Relaxed structures: TaO2F

In TaO2F, one Ta atom in 8 was replaced by V, Mo or W. All runs used one cell of 32 atoms, in which the atoms and the lattice relaxed.

TaO2F (Ima2), relaxed in PBEsol (Quantum ESPRESSO):
{"group": "Ima2", "cell": {"a": 5.614, "b": 5.637, "c": 7.681}, "sites": [["F", "4a", 0, 0, 0.7526], ["O", "4a", 0, 0, 0.2468], ["O", "4b", 0.25, 0.2447, 0.4997], ["Ta", "4b", 0.25, 0.2226, 0.2494]]}

TaO2F (Ima2), relaxed in SG4 (VASP):
{"group": "Ima2", "cell": {"a": 5.618, "b": 5.65, "c": 7.682}, "sites": [["F", "4a", 0, 0, 0.7435], ["O", "4a", 0, 0, 0.2467], ["O", "4b", 0.25, 0.7471, 0.4951], ["Ta", "4b", 0.25, 0.7219, 0.7453]]}

V substituting for Ta in TaO2F (Ima2), 1 in 8, relaxed in PBEsol (Quantum ESPRESSO):
32
Lattice="3.3409 5.632 -4.5199 3.3384 -5.632 -4.5217 -9.4223 -0.0021 0.0274" pbc="T T T"
O 5.787 -0.02 -7.986
F 1.096 -0.007 -7.775
Ta 4.957 -1.279 -6.839
Ta 0.367 1.516 -6.828
O 1.895 -4.063 -5.695
O -2.905 -1.335 -5.658
O 4.104 -0.02 -5.707
F -5.194 -2.827 -5.646
O -0.535 -2.793 -5.649
F -0.503 0.018 -5.611
O 1.812 1.569 -5.579
O -0.581 2.736 -5.582
F -5.178 2.804 -5.632
O -2.75 4.26 -5.544
Ta -6.064 -4.401 -4.497
Ta -1.355 -1.519 -4.514
Ta -6.062 1.231 -4.497
V -1.356 3.778 -4.514
O -2.149 2.736 -3.46
O 0.054 4.215 -3.472
O -2.199 -2.793 -3.396
O 0.205 -1.391 -3.361
F -2.154 0.018 -3.376
O -4.505 1.501 -3.437
O -4.593 -4.131 -3.321
F -6.889 -2.828 -3.318
O -6.838 -0.022 -3.335
F -6.905 2.805 -3.328
Ta -7.666 -1.281 -2.188
Ta -3.061 1.516 -2.187
F -3.753 -0.007 -1.212
O -8.519 -0.022 -1.059

V substituting for Ta in TaO2F (Ima2), 1 in 8, relaxed in SG4 (VASP):
32
Lattice="3.3441 5.6478 -4.5244 3.3418 -5.6478 -4.5262 -9.4273 -0.0019 0.0306" pbc="T T T"
O 5.799 -0.023 -7.988
F 1.095 0.005 -7.783
Ta 4.961 -1.282 -6.846
Ta 0.371 1.53 -6.835
O 1.896 -4.088 -5.696
F -5.202 -2.836 -5.654
O -2.905 -1.35 -5.662
O 4.115 -0.023 -5.709
O -0.528 -2.795 -5.65
F -0.507 0.021 -5.616
O 1.818 1.56 -5.587
O -0.575 2.745 -5.584
F -5.18 2.811 -5.635
O -2.749 4.264 -5.547
Ta -6.064 -4.421 -4.498
Ta -1.356 -1.521 -4.517
Ta -6.063 1.226 -4.498
V -1.356 3.787 -4.517
O -2.146 2.745 -3.458
O 0.055 4.23 -3.475
O -2.195 -2.795 -3.393
O 0.207 -1.391 -3.363
F -2.157 0.021 -3.383
O -4.511 1.507 -3.433
O -4.591 -4.141 -3.327
F -6.892 -2.837 -3.319
O -6.838 -0.025 -3.333
F -6.914 2.812 -3.333
Ta -7.672 -1.284 -2.189
Ta -3.063 1.53 -2.186
F -3.757 0.005 -1.215
O -8.521 -0.025 -1.055

Mo substituting for Ta in TaO2F (Ima2), 1 in 8, spin-polarized, relaxed in PBEsol (Quantum ESPRESSO):
32
Lattice="3.3329 5.6234 -4.5115 3.3327 -5.6234 -4.5116 -9.4928 -0.0001 -0.039" pbc="T T T"
F 1.067 -0.024 -7.854
O 5.826 -0.009 -7.922
Ta -4.472 -1.257 -6.808
Ta 0.271 1.533 -6.782
O 1.839 -4.16 -5.661
O -0.562 -2.822 -5.661
F 4.178 -2.81 -5.674
O -2.949 -1.39 -5.684
O 4.156 -0.009 -5.662
F -5.263 2.813 -5.674
F -0.563 -0.014 -5.646
O 1.812 1.463 -5.626
O -0.58 2.787 -5.636
O -2.868 4.26 -5.623
Ta -6.138 -4.372 -4.553
Ta -6.138 1.251 -4.552
Ta -1.391 -1.583 -4.533
Mo -1.391 4.018 -4.533
O -4.621 -4.171 -3.404
F -6.953 -2.81 -3.387
O -2.226 -2.822 -3.409
O 0.168 -1.4 -3.381
O -6.944 -0.009 -3.408
F -2.212 -0.014 -3.414
O -4.594 1.453 -3.44
O -2.208 2.787 -3.433
F 2.487 2.813 -3.386
O 0.086 4.251 -3.442
Ta -7.803 -1.258 -2.296
Ta -3.053 1.533 -2.283
F -3.843 -0.024 -1.207
O -8.614 -0.009 -1.148

W substituting for Ta in TaO2F (Ima2), 1 in 8, spin-polarized, relaxed in PBEsol (Quantum ESPRESSO):
32
Lattice="3.3316 5.6225 -4.5098 3.3315 -5.6225 -4.5099 -9.5009 0 -0.0476" pbc="T T T"
F 1.093 -0.027 -7.9
O 5.828 -0.003 -7.913
Ta -4.477 -1.252 -6.811
Ta 0.274 1.537 -6.796
O 1.824 -4.191 -5.663
O -0.567 -2.816 -5.663
F 4.174 -2.807 -5.662
O -2.952 -1.392 -5.684
F -0.565 -0.006 -5.655
O 4.162 -0.003 -5.657
F -5.283 2.815 -5.677
O 1.804 1.432 -5.635
O -0.581 2.807 -5.643
O -2.887 4.247 -5.637
Ta -6.147 -4.367 -4.559
Ta -6.147 1.256 -4.559
Ta -1.397 -1.564 -4.535
W -1.397 4.026 -4.536
O -4.617 -4.199 -3.407
F -6.961 -2.807 -3.405
O -2.231 -2.816 -3.411
O 0.159 -1.401 -3.386
O -6.959 -0.003 -3.417
F -2.222 -0.006 -3.411
O -4.596 1.424 -3.436
O -2.215 2.807 -3.431
F 2.495 2.815 -3.39
O 0.095 4.24 -3.434
Ta -7.817 -1.253 -2.308
Ta -3.066 1.537 -2.275
O -8.625 -0.003 -1.162
F -3.881 -0.027 -1.167
